Relaxed crystal structures

Mn2Ru(CN)6 (P-31m), relaxed in r2SCAN:
{"group": "P-31m", "cell": {"a": 6.022, "c": 6.741}, "sites": [["Mn", "2c", "1/3", "2/3", 0], ["Ru", "1b", 0, 0, 0.5], ["C", "6k", 0.2577, 0, 0.3133], ["N", "6k", 0.3887, 0, 0.1842]]}

Ni2Ru(CN)6 (P-31m), relaxed in r2SCAN:
{"group": "P-31m", "cell": {"a": 5.712, "c": 6.855}, "sites": [["Ni", "2c", "1/3", "2/3", 0], ["Ru", "1b", 0, 0, 0.5], ["C", "6k", 0.2629, 0, 0.3084], ["N", "6k", 0.3826, 0, 0.1693]]}

Fe2Ru(CN)6 (P-31m), no spin, relaxed in r2SCAN:
{"group": "P-31m", "cell": {"a": 5.47, "c": 6.951}, "sites": [["Fe", "2c", "1/3", "2/3", 0], ["Ru", "1b", 0, 0, 0.5], ["C", "6k", 0.2688, 0, 0.3065], ["N", "6k", 0.3775, 0, 0.1604]]}

Ca2Ru(CN)4 (P-1), relaxed in r2SCAN:
{"group": "P-1", "cell": {"a": 7.871, "b": 3.68, "c": 7.26, "alpha": 74.28, "beta": 102.8, "gamma": 116.38}, "sites": [["Ca", "1a", 0, 0, 0], ["Ca", "1d", 0.5, 0, 0], ["Ru", "1h", 0.5, 0.5, 0.5], ["C", "2i", 0.6374, 0.5483, 0.2945], ["C", "2i", 0.2833, 0.5219, 0.3071], ["N", "2i", 0.7044, 0.6102, 0.1501], ["N", "2i", 0.1667, 0.5655, 0.1778]]}

BaRu(CN)2 (P21/m), relaxed in r2SCAN:
{"group": "P2_1/m", "cell": {"a": 7.058, "b": 4.588, "c": 7.742, "beta": 93.62}, "sites": [["Ba", "2e", 0.7576, 0.25, 0.3749], ["Ru", "2e", 0.0692, 0.25, 0.0347], ["C", "2e", 0.247, 0.25, 0.262], ["N", "2e", 0.3581, 0.25, 0.3823], ["C", "2e", 1.0143, 0.25, 0.7957], ["N", "2e", 1.0211, 0.25, 0.6409]]}

Zn2Ru(CN)6 (P-31m), relaxed in r2SCAN:
{"group": "P-31m", "cell": {"a": 5.873, "c": 6.772}, "sites": [["Zn", "2c", "1/3", "2/3", 0], ["Ru", "1b", 0, 0, 0.5], ["C", "6k", 0.2607, 0, 0.3109], ["N", "6k", 0.3889, 0, 0.1781]]}

Ru(CN)2 (P42/mnm), relaxed in r2SCAN:
{"group": "P4_2/mnm", "cell": {"a": 6.671, "c": 2.911}, "sites": [["Ru", "2a", 0, 0, 0], ["C", "4f", 0.2104, 0.2104, 0], ["N", "4f", 0.3358, 0.3358, 0]]}

Fe2Ru(CN)6 (P-31m), relaxed in r2SCAN:
{"group": "P-31m", "cell": {"a": 5.893, "c": 6.781}, "sites": [["Fe", "2c", "1/3", "2/3", 0], ["Ru", "1b", 0, 0, 0.5], ["C", "6k", 0.2601, 0, 0.3114], ["N", "6k", 0.3876, 0, 0.1783]]}

Ru(CN)2 (P-31m), relaxed in r2SCAN:
{"group": "P-31m", "cell": {"a": 5.707, "c": 6.92}, "sites": [["Ru", "2c", "1/3", "2/3", 0], ["Ru", "1b", 0, 0, 0.5], ["C", "6k", 0.2617, 0, 0.3092], ["N", "6k", 0.3731, 0, 0.1653]]}
